Relaxed crystal structures

CrVS3 (P21/m), relaxed in r2SCAN:
{"group": "P2_1/m", "cell": {"a": 6.064, "b": 3.474, "c": 8.559, "beta": 104.83}, "sites": [["Cr", "2e", 0.2362, 0.25, 0.4884], ["V", "2e", 0.3804, 0.25, 0.8586], ["S", "2e", 0.5352, 0.25, 0.3413], ["S", "2e", 0.7522, 0.25, 1.0028], ["S", "2e", 0.9859, 0.25, 0.6616]]}

K3Cr2V2F13 (I4/mmm), relaxed in r2SCAN:
{"group": "I4/mmm", "cell": {"a": 4.021, "c": 31.724}, "sites": [["K", "2b", 0, 0, 0.5], ["K", "4e", 0, 0, 0.3674], ["V", "4e", 0, 0, 0.0655], ["Cr", "4e", 0, 0, 0.1958], ["F", "2a", 0, 0, 0], ["F", "4e", 0, 0, 0.13], ["F", "4e", 0, 0, 0.2512], ["F", "8g", 0, 0.5, 0.0637], ["F", "8g", 0, 0.5, 0.1868]]}

KTl3Cr2V2F12 (P-4m2), relaxed in r2SCAN:
{"group": "P-4m2", "cell": {"a": 5.742, "c": 8.987}, "sites": [["K", "1a", 0, 0, 0], ["Tl", "1b", 0.5, 0.5, 0], ["Tl", "1c", 0.5, 0.5, 0.5], ["Tl", "1d", 0, 0, 0.5], ["Cr", "2g", 0, 0.5, 0.2463], ["V", "2g", 0, 0.5, 0.7528], ["F", "2g", 0, 0.5, 0.5222], ["F", "2g", 0, 0.5, 0.9822], ["F", "8l", 0.24, 0.2533, 0.2438]]}

RbTl3Cr2V2Cl12 (Pm), relaxed in r2SCAN:
{"group": "Pm", "cell": {"a": 12.282, "b": 6.901, "c": 6.088, "beta": 93.48}, "sites": [["Rb", "1a", 0.3267, 0, 0.7719], ["Tl", "1a", 0.6815, 0, 0.25], ["Tl", "1b", 0.8244, 0.5, 0.75], ["Tl", "1b", 0.1755, 0.5, 0.2683], ["Cr", "1a", -0.0008, 0, -0.0045], ["Cr", "1b", 0.5017, 0.5, 0.0085], ["V", "1a", -0.0015, 0, 0.4948], ["V", "1b", 0.501, 0.5, 0.5077], ["Cl", "1a", 0.1702, 0, 0.3013], ["Cl", "1a", 0.8261, 0, 0.6858], ["Cl", "1b", 0.6729, 0.5, 0.3162], ["Cl", "1b", 0.3285, 0.5, 0.6978], ["Cl", "2c", 0.9234, 0.2413, 0.2245], ["Cl", "2c", 0.0722, 0.2423, 0.7643], ["Cl", "2c", 0.426, 0.259, 0.2373], ["Cl", "2c", 0.5758, 0.2591, 0.7781]]}

KIn3Cr2V2Cl12 (C2), relaxed in r2SCAN:
{"group": "C2", "cell": {"a": 9.52, "b": 9.538, "c": 10.714, "beta": 90.35}, "sites": [["K", "2a", 0, 0, 0], ["In", "2a", 0, 0.496, 0], ["In", "2b", 0, 0.0216, 0.5], ["In", "2b", 0, 0.5287, 0.5], ["Cr", "4c", 0.2498, 0.2631, 0.7504], ["V", "4c", 0.25, 0.2631, 0.2497], ["Cl", "4c", 0.0058, 0.3189, 0.7417], ["Cl", "4c", 0.0061, 0.7078, 0.2416], ["Cl", "4c", 0.1933, 0.0192, 0.7529], ["Cl", "4c", 0.1935, 0.007, 0.2487], ["Cl", "4c", 0.2385, 0.7638, 0.5178], ["Cl", "4c", 0.2385, 0.263, 0.0172]]}

KIn3Cr2VCl12 (P1), relaxed in r2SCAN:
{"group": "P1", "cell": {"a": 6.778, "b": 6.79, "c": 10.028, "alpha": 90, "beta": 89.88, "gamma": 90.1}, "sites": [["K", "1a", 1.0013, -0.0011, 0.2744], ["In", "1a", 0.5079, 0.4995, 0.2859], ["In", "1a", -0.0014, 1.0009, 0.7141], ["In", "1a", 0.4913, 0.5005, 0.7155], ["Cr", "1a", 0, 0.4999, 0.001], ["Cr", "1a", 0.5, 0, 0.4999], ["V", "1a", 0.5001, 0, -0.0006], ["Cl", "1a", -0.0039, 0.4984, 0.2311], ["Cl", "1a", 0.5028, 0.0014, 0.2553], ["Cl", "1a", 1.0039, 0.5012, 0.7714], ["Cl", "1a", 0.4975, -0.0014, 0.745], ["Cl", "1a", 0.6946, 0.3109, -0.0014], ["Cl", "1a", 0.7416, 0.7595, 0.5002], ["Cl", "1a", 0.3053, 0.6892, 1.0039], ["Cl", "1a", 0.2585, 0.2404, 0.4997], ["Cl", "1a", 0.812, 0.8063, 0.0032], ["Cl", "1a", 0.7416, 0.2411, 0.5008], ["Cl", "1a", 0.1882, 0.1936, 1.0041], ["Cl", "1a", 0.2584, 0.7589, 0.4988]]}

RbTl3Cr2V2Cl10F2 (P1), relaxed in r2SCAN:
{"group": "P1", "cell": {"a": 12.074, "b": 6.909, "c": 5.934, "alpha": 85.82, "beta": 92.03, "gamma": 88.21}, "sites": [["Rb", "1a", 0.3127, 1.0169, 0.7567], ["Tl", "1a", 0.6914, -0.0044, 0.25], ["Tl", "1a", 0.8288, 0.5025, 0.7531], ["Tl", "1a", 0.1686, 0.5087, 0.2584], ["Cr", "1a", -0.0023, 0.0054, 0.9993], ["Cr", "1a", 0.5, 0.5, 0.0042], ["V", "1a", -0.0027, 0.0057, 0.4997], ["V", "1a", 0.5003, 0.4989, 0.504], ["Cl", "1a", 0.1605, 0.0031, 0.2538], ["Cl", "1a", 0.8343, 1.0071, 0.7464], ["Cl", "1a", 0.6771, 0.4636, 0.3079], ["Cl", "1a", 0.3233, 0.529, 0.7003], ["F", "1a", 0.9214, 0.1562, 0.2175], ["F", "1a", 0.0737, 0.8555, 0.7808], ["Cl", "1a", 0.9308, 0.719, 0.3129], ["Cl", "1a", 0.063, 0.2929, 0.6864], ["Cl", "1a", 0.4166, 0.2658, 0.2587], ["Cl", "1a", 0.4328, 0.7545, 0.217], ["Cl", "1a", 0.568, 0.2447, 0.7935], ["Cl", "1a", 0.5825, 0.7338, 0.7483]]}

NaTl3Cr2V2Cl12 (P1), relaxed in r2SCAN:
{"group": "P1", "cell": {"a": 12.167, "b": 6.98, "c": 6.135, "alpha": 96.8, "beta": 94.47, "gamma": 91.57}, "sites": [["Na", "1a", 0.3081, 0.128, 0.7115], ["Tl", "1a", 0.6767, 0, 0.2509], ["Tl", "1a", 0.8234, 0.4921, 0.7271], ["Tl", "1a", 0.1759, 0.5488, 0.2441], ["Cr", "1a", 0.0003, 0.0027, 1.0141], ["Cr", "1a", 0.4979, 0.4925, -0.0261], ["V", "1a", 0.0004, 0.0033, 0.5152], ["V", "1a", 0.4951, 0.492, 0.4711], ["Cl", "1a", 0.1764, -0.0034, 0.3387], ["Cl", "1a", 0.8262, 0.0176, 0.6989], ["Cl", "1a", 0.6685, 0.4644, 0.2851], ["Cl", "1a", 0.324, 0.5205, 0.6651], ["Cl", "1a", 0.9387, 0.2498, 0.2777], ["Cl", "1a", 0.9163, 0.7682, 0.2088], ["Cl", "1a", 0.0872, 0.2352, 0.8203], ["Cl", "1a", 0.0613, 0.7551, 0.7515], ["Cl", "1a", 0.402, 0.2651, 0.1599], ["Cl", "1a", 0.4402, 0.7436, 0.2378], ["Cl", "1a", 0.5444, 0.2328, 0.7019], ["Cl", "1a", 0.5905, 0.7135, 0.778]]}

KTl3Cr2V2Cl10F2 (P1), relaxed in r2SCAN:
{"group": "P1", "cell": {"a": 12.043, "b": 6.863, "c": 5.925, "alpha": 84.26, "beta": 93.35, "gamma": 88.51}, "sites": [["K", "1a", 0.3066, 1.0214, 0.7657], ["Tl", "1a", 0.6903, -0.0155, 0.2485], ["Tl", "1a", 0.8316, 0.4956, 0.7632], ["Tl", "1a", 0.1654, 0.5091, 0.2444], ["Cr", "1a", 0.0014, 0.0048, 1.0074], ["Cr", "1a", 0.4989, 0.4998, -0.0038], ["V", "1a", 0.0006, 0.004, 0.5076], ["V", "1a", 0.4994, 0.5004, 0.4963], ["Cl", "1a", 0.165, -0.0052, 0.271], ["Cl", "1a", 0.8369, 0.0102, 0.7464], ["Cl", "1a", 0.6765, 0.4536, 0.3113], ["Cl", "1a", 0.3232, 0.5472, 0.6837], ["F", "1a", 0.9281, 0.1615, 0.2168], ["F", "1a", 0.076, 0.8496, 0.798], ["Cl", "1a", 0.9298, 0.719, 0.3233], ["Cl", "1a", 0.0707, 0.2894, 0.6918], ["Cl", "1a", 0.4095, 0.2713, 0.2547], ["Cl", "1a", 0.438, 0.7622, 0.1961], ["Cl", "1a", 0.5588, 0.2367, 0.7958], ["Cl", "1a", 0.5892, 0.7285, 0.739]]}

KTl3Cr2V2Cl10F2 (P1), relaxed in r2SCAN:
{"group": "P1", "cell": {"a": 11.998, "b": 6.936, "c": 12.015, "alpha": 86.41, "beta": 99.02, "gamma": 88.8}, "sites": [["K", "1a", 0.2996, -0.0011, 0.3546], ["K", "1a", 0.3332, 0.0221, 0.8687], ["Tl", "1a", 0.6955, 1.0008, 0.1351], ["Tl", "1a", 0.6676, 0.98, 0.6256], ["Tl", "1a", 0.8517, 0.547, 0.3749], ["Tl", "1a", 0.8477, 0.5089, 0.8733], ["Tl", "1a", 0.1423, 0.453, 0.1196], ["Tl", "1a", 0.1495, 0.4909, 0.6183], ["Cr", "1a", 0.004, 0.0096, 0.0133], ["Cr", "1a", 0.0004, -0.0081, 0.4879], ["Cr", "1a", 0.5008, 0.5025, 0.994], ["Cr", "1a", 0.4959, 0.4909, 0.4927], ["V", "1a", -0.0007, 0.0012, 0.2501], ["V", "1a", 0.0012, 0, 0.7505], ["V", "1a", 0.4989, 0.496, 0.2433], ["V", "1a", 0.499, 0.4981, 0.7433], ["F", "1a", 0.1239, 0.0161, 0.1479], ["F", "1a", 0.9195, 0.1626, 0.1064], ["F", "1a", 0.8786, 0.9817, 0.3567], ["F", "1a", 0.0849, 0.8439, 0.3922], ["Cl", "1a", 0.9273, 0.7169, 0.1515], ["Cl", "1a", 0.0725, 0.2855, 0.3477], ["Cl", "1a", 0.158, -0.0152, 0.6373], ["Cl", "1a", 0.8998, 0.2044, 0.5869], ["Cl", "1a", 0.9199, 0.7221, 0.6518], ["Cl", "1a", 0.8453, 1.0142, 0.8648], ["Cl", "1a", 0.1047, 0.798, 0.914], ["Cl", "1a", 0.0817, 0.2788, 0.8479], ["Cl", "1a", 0.677, 0.4464, 0.1679], ["Cl", "1a", 0.672, 0.4555, 0.6626], ["Cl", "1a", 0.3219, 0.5448, 0.32], ["Cl", "1a", 0.3267, 0.5402, 0.8252], ["Cl", "1a", 0.4048, 0.2762, 0.1054], ["Cl", "1a", 0.4068, 0.2674, 0.6106], ["Cl", "1a", 0.4416, 0.76, 0.0959], ["Cl", "1a", 0.4285, 0.7485, 0.5899], ["Cl", "1a", 0.5541, 0.231, 0.391], ["Cl", "1a", 0.5678, 0.2449, 0.8961], ["Cl", "1a", 0.5923, 0.7159, 0.3811], ["Cl", "1a", 0.5908, 0.727, 0.8774]]}

KTl3Cr2V2Cl10F2 (P1), relaxed in r2SCAN:
{"group": "P1", "cell": {"a": 12.14, "b": 6.837, "c": 5.992, "alpha": 97.24, "beta": 87.12, "gamma": 87.84}, "sites": [["K", "1a", 0.3378, 1.0234, 0.7528], ["Tl", "1a", 0.6781, -0.0221, 0.25], ["Tl", "1a", 0.8268, 0.5107, 0.6967], ["Tl", "1a", 0.1751, 0.495, 0.2954], ["Cr", "1a", 0.0019, 0.0011, -0.0127], ["Cr", "1a", 0.0016, 0.0005, 0.4875], ["V", "1a", 0.4997, 0.5, 0.0099], ["V", "1a", 0.5, 0.4993, 0.5092], ["F", "1a", 0.9333, 0.1497, 0.2671], ["F", "1a", 0.0702, 0.8513, 0.7076], ["Cl", "1a", 0.1715, -0.0008, 0.1663], ["Cl", "1a", 0.8307, 0, 0.8123], ["Cl", "1a", 0.9346, 0.7062, 0.2788], ["Cl", "1a", 0.0655, 0.2942, 0.7022], ["Cl", "1a", 0.6643, 0.4838, 0.2406], ["Cl", "1a", 0.3357, 0.5141, 0.7776], ["Cl", "1a", 0.422, 0.2522, 0.231], ["Cl", "1a", 0.4192, 0.754, 0.3064], ["Cl", "1a", 0.5798, 0.2455, 0.714], ["Cl", "1a", 0.5776, 0.747, 0.7885]]}

KTl3Cr2V2Cl10F2 (P1), relaxed in r2SCAN:
{"group": "P1", "cell": {"a": 3.835, "b": 14.126, "c": 8.862, "alpha": 93.75, "beta": 91.28, "gamma": 88.96}, "sites": [["K", "1a", 0.7641, 0.316, 0.0402], ["Tl", "1a", 0.2399, 0.6842, 0.9599], ["Tl", "1a", 0.7806, 0.1687, 0.535], ["Tl", "1a", 0.2253, 0.8348, 0.4642], ["Cr", "1a", 0.2095, 0.0457, 0.1338], ["Cr", "1a", 0.7908, 0.9606, 0.864], ["V", "1a", 0.2582, 0.4476, 0.6547], ["V", "1a", 0.7463, 0.5498, 0.3514], ["F", "1a", 0.8399, 0.0831, 0.987], ["F", "1a", 0.16, 0.9234, 0.0106], ["Cl", "1a", 0.6556, -0.0155, 0.2933], ["Cl", "1a", 0.3434, 1.0198, 0.7035], ["Cl", "1a", 0.2651, 0.2018, 0.242], ["Cl", "1a", 0.7409, 0.805, 0.7528], ["Cl", "1a", 0.271, 0.2926, 0.762], ["Cl", "1a", 0.7341, 0.705, 0.2443], ["Cl", "1a", 0.7611, 0.5028, 0.8216], ["Cl", "1a", 0.2436, 0.4917, 0.1849], ["Cl", "1a", 0.7545, 0.397, 0.4776], ["Cl", "1a", 0.25, 0.6012, 0.5282]]}
